Relaxed point defects in RbCu2TaSe4 (Ama2)

Each is one defect in a periodic cell, named by the atoms that it adds and removes. Nearby atoms may have rearranged, and its site needn't be the most stable one. Unless it was free, the lattice is the bulk crystal's, which may come from another functional.

One Se vacancy (Cu12Rb6Se23Ta6, charge +2), relaxed in r2SCAN+rVV10:
47
Lattice="-7.6735 0 5.6625 0 9.5714 -2.8312 -7.6735 0 -11.325" pbc="T T T"
Cu -7.655 9.537 -12.561
Se -7.748 7.513 -11.22
Cu -5.815 8.099 -9.991
Ta -9.559 2.056 -9.909
Rb -9.917 5.999 -8.552
Se -11.538 2.025 -8.524
Se -7.597 2.037 -8.465
Se -13.488 5.533 -8.476
Se -13.453 9.445 -8.438
Ta -5.761 7.628 -7.308
Cu -9.576 1.993 -7.073
Ta -13.465 7.442 -7.042
Cu -3.771 9.551 -6.965
Se -7.679 7.379 -5.914
Se -3.831 7.374 -5.933
Rb -13.464 3.416 -5.694
Se -9.585 3.997 -5.695
Se -9.664 0.049 -5.605
Rb -5.729 3.627 -5.638
Se -5.761 0.216 -5.518
Se -11.516 7.553 -5.549
Cu -5.746 7.474 -4.387
Ta -9.637 2.09 -4.238
Cu -11.581 0.002 -4.075
Cu -7.741 0.001 -4.13
Se -5.676 5.559 -2.894
Rb -9.28 6.009 -2.857
Se -5.719 9.465 -2.924
Se -7.681 2.026 -2.809
Se -3.816 1.959 -2.768
Se -11.625 2.104 -2.846
Rb -1.912 6.043 -2.812
Ta -5.73 7.494 -1.463
Cu -9.663 2.047 -1.41
Cu -1.785 1.963 -1.415
Cu -7.63 9.568 -1.393
Cu -3.821 9.564 -1.374
Se -7.711 7.537 -0.058
Se -1.852 0.022 0.037
Se -9.576 0.056 -0.019
Rb -5.726 3.499 -0.015
Se -9.666 4.014 0.008
Se -1.844 3.967 -0.03
Se -3.799 7.555 -0.013
Ta -9.57 2.062 1.413
Cu -5.784 7.508 1.41
Se -7.558 2.03 2.756

One Se vacancy (Cu12Rb6Se23Ta6, charge -2), loosely relaxed in r2SCAN+rVV10:
47
Lattice="-7.6735 0 5.6625 0 9.5714 -2.8312 -7.6735 0 -11.325" pbc="T T T"
Se -7.77 7.652 -11.3
Cu -7.722 0.016 -9.934
Ta -9.639 2.073 -9.94
Cu -6.065 8.012 -9.605
Se -7.624 2.059 -8.608
Se -5.469 5.457 -8.554
Se -11.564 1.983 -8.473
Rb -9.252 6.065 -8.477
Se -13.408 9.535 -8.523
Se -9.431 9.564 -8.498
Se -13.358 5.6 -8.402
Cu -6.978 9.555 -7.517
Cu -9.525 1.947 -7.103
Ta -5.603 7.444 -7.113
Ta -13.449 7.583 -7.015
Se -7.616 7.517 -5.787
Rb -5.685 3.474 -5.72
Se -9.371 3.937 -5.703
Rb -13.295 3.502 -5.647
Se -3.675 7.446 -5.557
Se -11.676 7.795 -5.406
Ta -9.44 1.987 -4.272
Cu -5.728 7.456 -4.269
Cu -11.465 0.022 -4.198
Cu -4.378 0.154 -4.223
Se -11.472 2.095 -2.937
Se -3.992 2.121 -2.885
Rb -9.597 6.046 -2.887
Se -7.533 1.851 -2.836
Se -5.853 5.51 -2.792
Rb -1.966 6.075 -2.836
Se -5.89 9.448 -2.837
Cu -9.563 1.946 -1.434
Cu -2.01 2.068 -1.448
Ta -5.825 7.464 -1.408
Cu -7.872 9.467 -1.363
Cu -3.922 9.564 -1.378
Se -9.529 3.971 -0.055
Se -1.999 0.076 -0.046
Se -2.043 4.03 -0.013
Se -7.765 7.481 0.036
Se -3.823 7.533 -0.04
Se -9.921 0.036 0.083
Rb -5.839 3.468 0.064
Ta -9.668 2.068 1.407
Cu -5.761 7.531 1.43
Se -7.693 1.942 2.816

One Se vacancy (Cu12Rb6Se23Ta6, charge +1, atomic moments summing to 0.6 μB), relaxed in r2SCAN+rVV10:
47
Lattice="-7.6735 0 5.6625 0 9.5714 -2.8312 -7.6735 0 -11.325" pbc="T T T"
Cu -7.671 9.544 -12.576
Se -7.733 7.507 -11.252
Cu -5.781 7.979 -9.992
Ta -9.56 2.06 -9.919
Se -11.546 2.028 -8.537
Se -7.604 2.037 -8.471
Se -13.476 5.532 -8.502
Rb -9.845 6.041 -8.535
Se -13.468 9.464 -8.46
Ta -5.771 7.644 -7.177
Cu -9.59 2.009 -7.083
Ta -13.458 7.452 -7.063
Cu -3.764 9.551 -6.977
Se -3.794 7.385 -5.854
Se -7.716 7.415 -5.803
Rb -13.451 3.451 -5.665
Rb -5.734 3.624 -5.682
Se -9.639 4.006 -5.695
Se -9.649 0.055 -5.634
Se -5.771 0.144 -5.562
Se -11.496 7.544 -5.61
Ta -9.645 2.086 -4.25
Cu -5.731 7.455 -4.328
Cu -11.571 0 -4.127
Cu -7.766 0.004 -4.121
Se -5.681 5.535 -2.858
Rb -9.339 6.032 -2.852
Se -5.724 9.458 -2.902
Se -3.839 1.99 -2.814
Se -11.616 2.066 -2.833
Se -7.67 2.051 -2.841
Rb -1.911 6.061 -2.819
Cu -9.633 2.05 -1.418
Cu -1.83 1.991 -1.434
Ta -5.728 7.485 -1.448
Cu -7.64 9.554 -1.387
Cu -3.82 9.563 -1.374
Se -7.714 7.523 -0.053
Se -1.863 0.039 0.014
Se -9.571 0.056 -0.024
Rb -5.734 3.472 -0.013
Se -9.607 4.013 0.008
Se -1.85 3.984 -0.032
Se -3.789 7.553 -0.01
Ta -9.565 2.059 1.406
Cu -5.781 7.522 1.404
Se -7.568 2.011 2.776

One Se vacancy (Cu12Rb6Se23Ta6, charge -1, atomic moments summing to 0.7 μB), relaxed in r2SCAN+rVV10:
47
Lattice="-7.6735 0 5.6625 0 9.5714 -2.8312 -7.6735 0 -11.325" pbc="T T T"
Se -7.742 7.728 -11.247
Ta -9.66 2.085 -9.962
Cu -7.695 0.066 -9.912
Cu -5.951 8.031 -9.607
Se -7.625 2.141 -8.649
Se -5.564 5.563 -8.625
Se -11.561 1.998 -8.468
Rb -9.395 6.065 -8.49
Se -13.391 9.536 -8.5
Se -13.402 5.615 -8.341
Cu -7.064 9.552 -7.468
Cu -9.507 1.997 -7.13
Ta -5.676 7.408 -7.051
Ta -13.435 7.605 -6.967
Rb -5.709 3.501 -5.755
Se -9.391 0.018 -5.719
Rb -13.3 3.477 -5.652
Se -9.404 3.968 -5.704
Se -7.673 7.522 -5.726
Se -3.733 7.532 -5.581
Se -11.58 7.778 -5.449
Cu -4.339 0.074 -4.324
Ta -9.426 2.005 -4.303
Cu -11.404 0.001 -4.24
Cu -5.76 7.5 -4.213
Se -7.484 1.857 -2.903
Se -11.425 2.053 -2.938
Se -4.018 2.06 -2.946
Rb -9.601 6.038 -2.855
Se -5.792 5.519 -2.784
Rb -1.971 6.065 -2.844
Se -5.876 9.46 -2.77
Se -9.838 9.558 -2.803
Cu -9.49 1.903 -1.463
Cu -2.061 2.009 -1.477
Ta -5.8 7.455 -1.368
Cu -7.86 9.437 -1.313
Cu -3.894 9.548 -1.324
Se -9.542 3.924 -0.075
Se -2.112 4.004 -0.074
Se -1.99 0.059 -0.021
Se -3.806 7.521 0.012
Rb -5.851 3.49 0.093
Se -7.752 7.439 0.067
Ta -9.686 2.011 1.374
Cu -5.753 7.523 1.474
Se -7.733 1.93 2.815

One Cu vacancy (Cu11Rb6Se24Ta6, charge -1), relaxed in r2SCAN+rVV10:
47
Lattice="-7.6735 0 5.6625 0 9.5714 -2.8312 -7.6735 0 -11.325" pbc="T T T"
Cu -7.713 9.519 -12.676
Se -7.718 7.491 -11.374
Ta -9.592 2.068 -9.926
Se -11.551 2.034 -8.502
Se -7.613 2 -8.538
Se -13.428 5.557 -8.543
Rb -9.522 6.108 -8.482
Se -5.738 9.422 -8.533
Se -13.439 9.519 -8.493
Se -5.738 5.502 -8.398
Cu -9.554 2.022 -7.096
Ta -13.432 7.491 -7.078
Ta -5.748 7.472 -7.092
Cu -11.481 9.525 -7.035
Se -9.552 0.056 -5.684
Se -9.587 4 -5.682
Se -11.467 7.503 -5.723
Se -7.736 7.561 -5.677
Se -3.783 7.581 -5.652
Rb -5.766 3.407 -5.644
Rb -13.415 3.603 -5.606
Ta -9.58 2.054 -4.266
Cu -5.778 7.565 -4.264
Cu -7.617 0.01 -4.199
Cu -3.881 0.029 -4.176
Se -11.547 1.993 -2.864
Se -7.608 2.036 -2.856
Se -5.755 5.573 -2.857
Rb -9.709 6.102 -2.861
Se -3.884 2.07 -2.847
Rb -1.872 6.094 -2.82
Se -5.775 9.521 -2.829
Cu -9.57 2.034 -1.438
Cu -1.9 2.054 -1.437
Ta -5.767 7.504 -1.43
Se -9.607 0.077 0.002
Se -1.943 0.073 -0.027
Rb -5.756 3.513 0.003
Se -9.592 4.019 -0.03
Se -1.926 4.02 -0.009
Se -7.746 7.529 -0.031
Se -3.802 7.547 -0.018
Ta -9.594 2.087 1.4
Cu -5.782 7.559 1.402
Cu -7.696 0.002 1.498
Cu -3.852 0.006 1.49
Se -7.613 2.049 2.802

One Ta vacancy (Cu12Rb6Se24Ta5, charge -5), loosely relaxed in r2SCAN+rVV10:
47
Lattice="-7.6735 0 5.6625 0 9.5714 -2.8312 -7.6735 0 -11.325" pbc="T T T"
Se -7.759 7.627 -11.327
Cu -7.734 0.029 -9.878
Ta -9.614 2.123 -9.929
Cu -5.772 7.644 -9.759
Se -5.709 5.414 -8.863
Se -7.636 2.074 -8.562
Se -11.57 2.045 -8.496
Se -13.581 5.55 -8.527
Se -13.458 9.511 -8.532
Se -9.48 9.55 -8.474
Rb -8.897 6.146 -8.265
Cu -9.566 1.958 -7.08
Ta -13.498 7.51 -7.085
Cu -11.477 9.506 -7.087
Cu -7.463 9.273 -6.863
Cu -4.009 9.414 -6.946
Rb -5.738 3.959 -5.842
Se -5.776 0.14 -5.699
Rb -13.301 3.418 -5.737
Se -9.562 3.942 -5.65
Se -11.535 7.521 -5.73
Se -3.589 7.592 -5.472
Se -7.909 7.494 -5.34
Cu -5.727 7.512 -4.457
Ta -9.51 1.973 -4.252
Se -11.497 1.949 -2.877
Se -3.945 2.047 -2.876
Rb -2.001 6.13 -2.903
Se -5.766 9.475 -2.869
Se -7.56 1.923 -2.847
Se -5.625 5.53 -2.787
Rb -10.096 6.198 -2.774
Ta -5.723 7.495 -1.454
Cu -9.512 1.969 -1.428
Cu -1.997 2.13 -1.435
Cu -7.683 9.559 -1.372
Se -7.729 7.49 -0.083
Se -9.648 0.046 0.046
Se -1.979 0.13 -0.042
Rb -5.865 3.427 -0.035
Se -9.566 3.977 -0.037
Se -1.967 4.094 0.008
Se -3.773 7.587 0.01
Ta -9.651 2.041 1.41
Cu -5.797 7.532 1.381
Cu -3.882 0.042 1.48
Se -7.658 2.01 2.83

One Ta vacancy (Cu12Rb6Se24Ta5, charge -4, atomic moments summing to 0.8 μB), loosely relaxed in r2SCAN+rVV10:
47
Lattice="-7.6735 0 5.6625 0 9.5714 -2.8312 -7.6735 0 -11.325" pbc="T T T"
Se -7.743 7.634 -11.32
Cu -7.718 0.036 -9.868
Ta -9.614 2.117 -9.937
Cu -5.768 7.64 -9.754
Se -5.727 5.431 -8.822
Se -7.635 2.091 -8.569
Se -11.564 2.042 -8.498
Se -13.568 5.566 -8.511
Se -13.442 9.517 -8.515
Se -9.5 9.555 -8.497
Rb -8.962 6.11 -8.334
Cu -9.559 1.97 -7.087
Ta -13.478 7.518 -7.069
Cu -11.467 9.511 -7.064
Cu -3.978 9.398 -6.958
Cu -7.523 9.319 -6.886
Rb -5.718 3.915 -5.844
Se -5.782 0.123 -5.663
Rb -13.307 3.445 -5.716
Se -9.543 3.943 -5.65
Se -11.519 7.531 -5.698
Se -7.814 7.483 -5.459
Se -3.671 7.555 -5.522
Cu -5.734 7.536 -4.413
Ta -9.498 1.978 -4.26
Se -11.485 1.965 -2.886
Se -3.948 2.035 -2.892
Rb -2 6.131 -2.897
Se -7.553 1.941 -2.842
Se -5.659 5.548 -2.783
Rb -10.086 6.148 -2.795
Se -5.774 9.493 -2.836
Cu -9.515 1.96 -1.433
Cu -2.005 2.113 -1.445
Ta -5.741 7.501 -1.429
Cu -7.7 9.558 -1.352
Se -7.741 7.504 -0.052
Se -9.645 0.026 0.032
Se -1.964 0.121 -0.038
Rb -5.837 3.45 -0.009
Se -9.568 3.967 -0.043
Se -1.973 4.08 -0.008
Se -3.779 7.576 0.011
Ta -9.654 2.035 1.399
Cu -5.794 7.542 1.395
Cu -3.868 0.027 1.486
Se -7.67 2.02 2.822

One interstitial Se atom (Cu12Rb6Se25Ta6, charge -2), loosely relaxed in r2SCAN+rVV10:
49
Lattice="-7.6735 0 5.6625 0 9.5714 -2.8312 -7.6735 0 -11.325" pbc="T T T"
Se -7.996 7.759 -11.55
Cu -7.73 0.164 -10.038
Ta -9.656 2.173 -9.974
Cu -6.142 7.535 -10.043
Se -7.317 5.97 -8.729
Se -7.676 2.096 -8.589
Se -11.601 2.117 -8.515
Se -5.722 9.433 -8.521
Se -9.563 9.482 -8.527
Rb -10.457 5.835 -8.407
Ta -5.654 7.25 -7.243
Ta -13.649 7.574 -7.156
Cu -9.603 1.922 -7.118
Cu -11.506 9.407 -7.038
Cu -7.621 9.461 -7.024
Se -13.412 0.014 -5.738
Rb -5.942 3.43 -5.745
Se -9.646 3.876 -5.663
Se -11.734 7.412 -5.663
Se -7.609 7.464 -5.668
Se -3.741 7.75 -5.563
Rb -13.294 3.921 -5.165
Ta -9.597 1.913 -4.273
Cu -5.711 7.635 -4.277
Cu -3.888 0.05 -4.164
Se -3.932 2.185 -2.975
Rb -9.02 6.076 -3.003
Rb -2.053 6.139 -2.968
Se -7.588 1.947 -2.908
Se -11.523 1.83 -2.834
Se -5.572 5.607 -2.836
Se -11.937 5.304 -2.247
Cu -9.511 1.973 -1.453
Cu -2.022 2.176 -1.484
Ta -5.732 7.557 -1.44
Se -2.025 0.192 -0.097
Se -9.41 3.982 -0.084
Se -2.013 4.125 -0.051
Se -7.74 7.517 -0.082
Se -9.6 0.043 0.007
Se -5.793 0.003 0.009
Rb -5.818 3.502 -0.029
Se -3.806 7.647 0.014
Ta -9.573 2.088 1.363
Cu -5.825 7.586 1.378
Cu -7.701 0.009 1.504
Cu -3.881 0.095 1.484
Se -6.167 5.603 2.78
Se -7.654 2.033 2.852

One interstitial Se atom (Cu12Rb6Se25Ta6, charge -1, atomic moments summing to 0.7 μB), relaxed in r2SCAN+rVV10:
49
Lattice="-7.6735 0 5.6625 0 9.5714 -2.8312 -7.6735 0 -11.325" pbc="T T T"
Se -7.957 7.69 -11.517
Cu -7.737 0.121 -9.976
Ta -9.649 2.164 -9.964
Cu -6.085 7.591 -10.021
Se -6.917 5.756 -8.796
Se -7.665 2.086 -8.577
Se -13.437 9.565 -8.552
Se -11.598 2.112 -8.516
Se -9.583 9.529 -8.543
Se -5.747 9.452 -8.511
Rb -10.151 6.024 -8.415
Se -4.391 5.23 -7.72
Ta -5.696 7.337 -7.159
Cu -9.6 1.962 -7.121
Ta -13.603 7.549 -7.147
Cu -11.517 9.433 -7.043
Cu -7.66 9.48 -7.049
Se -9.653 3.912 -5.661
Se -7.693 7.466 -5.722
Rb -6.025 3.344 -5.611
Se -11.689 7.448 -5.65
Se -3.775 7.726 -5.59
Rb -13.298 3.671 -5.481
Ta -9.626 1.946 -4.269
Cu -5.774 7.658 -4.297
Cu -3.893 0.067 -4.157
Rb -9.152 6.141 -2.995
Se -11.575 1.858 -2.856
Se -7.643 1.931 -2.872
Se -3.937 2.181 -2.946
Se -5.666 5.629 -2.88
Rb -2.03 6.118 -2.947
Cu -9.589 1.99 -1.454
Cu -2.009 2.162 -1.475
Ta -5.757 7.562 -1.456
Se -2.009 0.178 -0.079
Se -9.446 4 -0.092
Se -7.744 7.546 -0.07
Se -5.801 0.012 -0.008
Se -9.627 0.065 0.008
Rb -5.806 3.527 -0.042
Se -1.993 4.118 -0.035
Se -3.811 7.626 -0.026
Ta -9.596 2.109 1.363
Cu -5.804 7.589 1.367
Cu -7.713 0.029 1.492
Cu -3.883 0.087 1.479
Se -7.665 2.058 2.832
Se -6.008 5.596 2.768

One interstitial Rb atom (Cu12Rb7Se24Ta6, charge +1), loosely relaxed in r2SCAN+rVV10:
49
Lattice="-7.6735 0 5.6625 0 9.5714 -2.8312 -7.6735 0 -11.325" pbc="T T T"
Cu -7.627 9.458 -12.498
Se -8.594 3.955 -11.244
Se -7.643 7.433 -11.248
Ta -9.222 2.103 -9.829
Cu -5.689 7.521 -9.809
Se -11.314 2.391 -8.613
Se -13.397 5.61 -8.55
Se -5.674 5.546 -8.377
Se -13.414 9.531 -8.368
Se -5.731 9.506 -8.374
Se -7.435 1.841 -8.251
Rb -9.364 6.093 -8.329
Cu -9.486 2.075 -7.009
Ta -13.365 7.483 -7.026
Ta -5.697 7.495 -6.97
Cu -7.683 9.513 -6.927
Cu -11.484 9.562 -6.918
Rb -12.96 3.552 -5.668
Se -9.588 0.069 -5.605
Se -11.408 7.517 -5.605
Se -3.726 7.584 -5.562
Se -9.455 4.018 -5.546
Se -7.668 7.526 -5.549
Rb -5.9 3.516 -5.446
Ta -9.583 2.052 -4.165
Cu -5.688 7.733 -4.169
Cu -3.873 0.055 -3.965
Rb -1.718 6.202 -2.859
Se -11.595 2.04 -2.82
Rb -9.674 6.158 -2.765
Se -7.67 1.927 -2.697
Se -5.556 5.785 -2.724
Se -3.857 2.047 -2.521
Ta -5.675 7.776 -1.365
Cu -9.724 2.053 -1.33
Cu -1.682 2.108 -1.335
Rb -6.956 3.931 -0.209
Se -5.736 0.179 0.021
Se -7.685 7.689 -0.012
Se -9.7 0.116 0.11
Se -1.791 0.116 0.079
Se -10.158 4.027 0.08
Rb -3.934 4.623 0.052
Se -3.727 7.94 0.077
Cu -7.704 0.148 1.447
Cu -5.73 7.662 1.446
Cu -3.784 0.318 1.453
Ta -9.743 2.129 1.519
Se -7.614 2.217 2.685

One interstitial Cu atom (Cu13Rb6Se24Ta6, charge +1), relaxed in r2SCAN+rVV10:
49
Lattice="-7.6735 0 5.6625 0 9.5714 -2.8312 -7.6735 0 -11.325" pbc="T T T"
Se -7.714 7.548 -11.312
Ta -9.614 2.127 -9.904
Cu -5.747 7.61 -9.887
Cu -7.768 0.02 -9.739
Se -11.641 2.129 -8.506
Se -7.668 2.073 -8.468
Se -5.736 5.625 -8.481
Se -13.375 5.65 -8.502
Rb -9.513 6.095 -8.43
Cu -11.54 0.024 -7.254
Cu -9.646 2.061 -7.066
Ta -13.418 7.563 -7.055
Ta -5.742 7.557 -7.053
Se -9.638 4.047 -5.661
Se -5.754 0.002 -5.628
Se -13.465 0.05 -5.603
Se -9.582 0.072 -5.63
Rb -13.431 3.616 -5.612
Rb -5.717 3.572 -5.631
Se -11.453 7.595 -5.649
Se -7.715 7.587 -5.636
Se -3.77 7.603 -5.647
Ta -9.599 2.124 -4.235
Cu -5.743 7.61 -4.228
Cu -11.515 0.06 -4.114
Cu -7.638 0.057 -4.101
Cu -3.839 0.068 -4.13
Se -7.615 2.111 -2.855
Se -11.554 2.098 -2.816
Se -3.89 2.115 -2.83
Se -5.74 5.631 -2.811
Rb -9.597 6.131 -2.807
Rb -1.864 6.093 -2.846
Se -5.777 9.567 -2.805
Cu -9.559 2.068 -1.416
Cu -1.916 2.1 -1.41
Ta -5.764 7.559 -1.401
Se -9.587 0.114 0.032
Se -1.93 0.121 0.008
Rb -5.843 3.555 0.005
Se -9.581 4.056 -0.016
Se -1.953 4.066 0.022
Se -3.723 7.523 -0.014
Se -7.71 7.597 0.033
Ta -9.592 2.134 1.425
Cu -5.726 7.641 1.433
Cu -3.847 0.039 1.474
Cu -7.684 0.058 1.546
Se -7.622 2.107 2.847

One interstitial Ta atom (Cu12Rb6Se24Ta7, charge +5), loosely relaxed in r2SCAN+rVV10:
49
Lattice="-7.6735 0 5.6625 0 9.5714 -2.8312 -7.6735 0 -11.325" pbc="T T T"
Se -7.736 7.528 -11.34
Ta -9.624 2.078 -9.931
Cu -5.808 7.5 -9.918
Cu -7.697 0.027 -9.798
Rb -9.551 5.917 -8.595
Se -11.582 2.055 -8.495
Se -7.64 2.077 -8.496
Se -5.65 5.547 -8.538
Se -13.373 5.603 -8.463
Se -13.462 9.504 -8.491
Se -5.887 9.555 -8.502
Cu -9.614 2.048 -7.097
Ta -5.71 7.43 -7.078
Ta -13.466 7.52 -7.092
Cu -11.505 9.541 -7.077
Cu -3.828 9.523 -7.035
Cu -7.848 9.464 -6.84
Se -9.588 0.041 -5.704
Rb -13.672 3.492 -5.746
Se -7.688 7.393 -5.697
Se -3.779 7.543 -5.673
Rb -5.905 3.663 -5.595
Se -9.742 3.969 -5.62
Se -11.34 7.503 -5.638
Ta -9.586 2.031 -4.282
Cu -5.753 7.531 -4.246
Ta -11.517 9.529 -4.232
Se -3.904 1.938 -2.858
Se -7.634 2.012 -2.858
Se -9.446 9.502 -2.872
Se -11.686 1.986 -2.802
Se -5.649 5.552 -2.84
Rb -1.941 6.073 -2.821
Se -5.746 9.505 -2.816
Rb -9.272 5.898 -2.726
Cu -9.56 2.013 -1.422
Cu -1.915 1.96 -1.447
Ta -5.698 7.474 -1.406
Cu -7.546 9.561 -1.196
Se -1.975 3.961 -0.094
Se -1.929 0.038 0.025
Rb -5.663 3.543 0.042
Se -9.687 3.953 -0.013
Se -7.671 7.513 0.035
Se -3.73 7.546 -0.006
Ta -9.623 2.053 1.417
Cu -5.671 7.544 1.416
Cu -3.844 0.015 1.535
Se -7.657 2.061 2.78

One interstitial Ta atom (Cu12Rb6Se24Ta7, charge +3), loosely relaxed in r2SCAN+rVV10:
49
Lattice="-7.6735 0 5.6625 0 9.5714 -2.8312 -7.6735 0 -11.325" pbc="T T T"
Cu -7.69 9.522 -12.588
Se -7.715 7.487 -11.274
Ta -9.598 2.015 -9.882
Cu -5.726 7.468 -9.922
Rb -9.664 5.925 -8.558
Se -7.601 2.014 -8.481
Se -13.499 5.515 -8.456
Se -5.608 5.521 -8.485
Se -13.525 9.448 -8.531
Se -5.68 9.45 -8.541
Se -9.593 9.562 -8.531
Se -11.556 2.016 -8.444
Cu -11.592 9.521 -7.201
Cu -7.604 9.506 -7.19
Cu -9.559 2.102 -7.081
Ta -13.486 7.458 -7.089
Ta -5.684 7.454 -7.09
Cu -3.853 9.564 -6.945
Se -11.407 7.496 -5.709
Se -7.746 7.499 -5.693
Rb -13.559 3.457 -5.649
Rb -5.758 3.484 -5.614
Se -9.561 4.049 -5.636
Se -3.786 7.548 -5.626
Ta -9.598 9.458 -5.46
Ta -9.596 2.05 -4.301
Cu -5.765 7.563 -4.236
Se -5.806 5.546 -2.87
Se -11.537 1.79 -2.755
Se -7.653 1.786 -2.759
Se -3.873 1.99 -2.795
Se -5.736 9.497 -2.786
Se -1.931 9.55 -2.756
Rb -9.509 6.004 -2.721
Rb -1.962 6.052 -2.736
Cu -1.885 1.914 -1.383
Ta -5.775 7.457 -1.405
Cu -9.586 2.181 -1.319
Cu -7.634 9.557 -1.285
Cu -3.846 9.525 -1.244
Se -9.575 0.006 0.031
Se -1.927 3.917 -0.022
Se -7.749 7.518 0.008
Se -3.813 7.46 0.018
Rb -5.645 3.52 0.053
Se -9.599 4.043 0.092
Cu -5.785 7.461 1.417
Ta -9.583 2.072 1.477
Se -7.612 1.994 2.848

One interstitial Ta atom (Cu12Rb6Se24Ta7, charge +4, atomic moments summing to 0.7 μB), loosely relaxed in r2SCAN+rVV10:
49
Lattice="-7.6735 0 5.6625 0 9.5714 -2.8312 -7.6735 0 -11.325" pbc="T T T"
Cu -7.68 9.542 -12.581
Se -7.728 7.494 -11.29
Ta -9.595 2.029 -9.891
Cu -5.769 7.472 -9.912
Rb -9.677 5.914 -8.583
Se -11.558 2.033 -8.456
Se -7.594 2.044 -8.486
Se -13.498 5.536 -8.463
Se -5.605 5.53 -8.489
Se -13.504 9.46 -8.517
Se -5.707 9.454 -8.533
Cu -11.554 9.5 -7.187
Cu -7.668 9.478 -7.203
Cu -9.562 2.128 -7.102
Ta -13.494 7.466 -7.092
Ta -5.679 7.456 -7.093
Cu -3.867 9.567 -6.947
Se -9.613 0.044 -5.771
Rb -13.602 3.473 -5.672
Se -11.408 7.492 -5.678
Se -7.751 7.499 -5.674
Rb -5.706 3.493 -5.62
Se -9.578 4.016 -5.59
Se -3.785 7.554 -5.633
Ta -9.602 9.326 -5.367
Ta -9.592 2.033 -4.293
Cu -5.75 7.577 -4.228
Se -5.812 5.555 -2.883
Se -11.528 1.783 -2.763
Se -7.644 1.771 -2.779
Se -3.866 1.988 -2.797
Se -5.735 9.509 -2.784
Se -9.562 9.557 -2.799
Rb -9.488 5.966 -2.675
Rb -1.971 6.057 -2.745
Se -1.921 9.557 -2.75
Cu -1.881 1.917 -1.386
Ta -5.779 7.461 -1.408
Cu -9.574 2.136 -1.332
Cu -7.621 9.566 -1.268
Cu -3.842 9.531 -1.244
Se -1.933 3.923 -0.039
Se -7.75 7.531 0.016
Se -3.815 7.461 0.009
Rb -5.628 3.541 0.053
Se -9.589 4.016 0.078
Cu -5.779 7.482 1.415
Ta -9.576 2.07 1.483
Se -7.61 2.008 2.849

One interstitial Ta atom (Cu12Rb6Se24Ta7, charge +2, atomic moments summing to 0.7 μB), loosely relaxed in r2SCAN+rVV10:
49
Lattice="-7.6735 0 5.6625 0 9.5714 -2.8312 -7.6735 0 -11.325" pbc="T T T"
Cu -7.699 9.512 -12.598
Se -7.721 7.485 -11.274
Ta -9.601 2.014 -9.885
Cu -5.714 7.465 -9.93
Se -11.561 2.011 -8.454
Se -7.607 2.001 -8.489
Se -13.49 5.513 -8.452
Se -5.598 5.517 -8.483
Rb -9.654 5.957 -8.54
Se -13.521 9.448 -8.525
Se -5.664 9.443 -8.534
Se -9.586 9.562 -8.536
Cu -11.586 9.531 -7.199
Cu -7.589 9.529 -7.193
Cu -9.563 2.092 -7.081
Ta -13.47 7.461 -7.075
Ta -5.688 7.456 -7.085
Cu -3.854 9.554 -6.912
Se -9.577 4.054 -5.657
Se -11.405 7.517 -5.725
Se -7.764 7.46 -5.723
Rb -13.518 3.45 -5.631
Rb -5.77 3.465 -5.618
Se -3.793 7.532 -5.607
Ta -9.56 9.469 -5.432
Ta -9.605 2.049 -4.296
Cu -5.793 7.549 -4.247
Se -5.81 5.542 -2.864
Se -7.635 1.86 -2.796
Se -3.873 2 -2.795
Se -5.754 9.486 -2.79
Se -9.605 9.551 -2.764
Se -1.94 9.557 -2.769
Se -11.535 1.797 -2.748
Rb -9.528 5.996 -2.737
Rb -1.941 6.054 -2.734
Cu -1.886 1.931 -1.387
Ta -5.779 7.454 -1.405
Cu -9.567 2.208 -1.325
Cu -7.652 9.546 -1.284
Cu -3.855 9.523 -1.257
Se -1.923 3.927 -0.012
Se -7.749 7.504 0.012
Se -3.813 7.461 0.015
Rb -5.67 3.513 0.051
Se -9.592 4.048 0.105
Cu -5.784 7.457 1.421
Ta -9.58 2.063 1.465
Se -7.609 1.993 2.844

Se in place of one Rb atom (Cu12Rb5Se25Ta6, charge +1), relaxed in r2SCAN+rVV10:
48
Lattice="-7.6735 0 5.6625 0 9.5714 -2.8312 -7.6735 0 -11.325" pbc="T T T"
Cu -7.624 9.489 -12.675
Se -7.678 7.485 -11.336
Ta -9.577 2.004 -9.904
Cu -5.795 7.597 -9.845
Rb -9.285 6.054 -8.573
Se -11.527 1.874 -8.478
Se -7.594 1.957 -8.519
Se -5.717 5.582 -8.483
Se -13.361 9.35 -8.42
Se -5.822 9.534 -8.42
Se -12.32 4.947 -7.266
Cu -9.537 2.017 -7.089
Ta -13.334 7.294 -6.996
Ta -5.78 7.491 -7.038
Cu -7.756 9.557 -6.948
Rb -5.764 3.513 -5.662
Se -9.552 4.035 -5.712
Se -9.633 0.075 -5.642
Se -7.763 7.527 -5.633
Se -3.815 7.546 -5.628
Se -11.456 7.711 -5.46
Ta -9.625 2.121 -4.265
Cu -5.804 7.5 -4.218
Cu -11.494 0.003 -4.074
Cu -3.868 0 -4.14
Se -7.66 2.043 -2.846
Se -3.885 2.023 -2.817
Se -11.575 2.065 -2.836
Se -5.869 5.52 -2.81
Rb -9.649 6.048 -2.796
Rb -2.207 6.003 -2.761
Se -5.758 9.454 -2.792
Se -1.876 9.568 -2.836
Cu -9.611 2.045 -1.415
Cu -1.9 2.001 -1.402
Ta -5.81 7.446 -1.383
Cu -3.808 9.449 -1.336
Se -9.619 0.066 0.013
Rb -5.677 3.407 -0.006
Se -1.993 3.949 0.025
Se -9.58 4.012 0.012
Se -3.841 7.451 0.046
Se -7.788 7.564 0.009
Ta -9.593 2.076 1.428
Cu -5.832 7.457 1.434
Cu -7.694 0.012 1.515
Se -6.467 5.489 2.609
Se -7.622 2.018 2.842
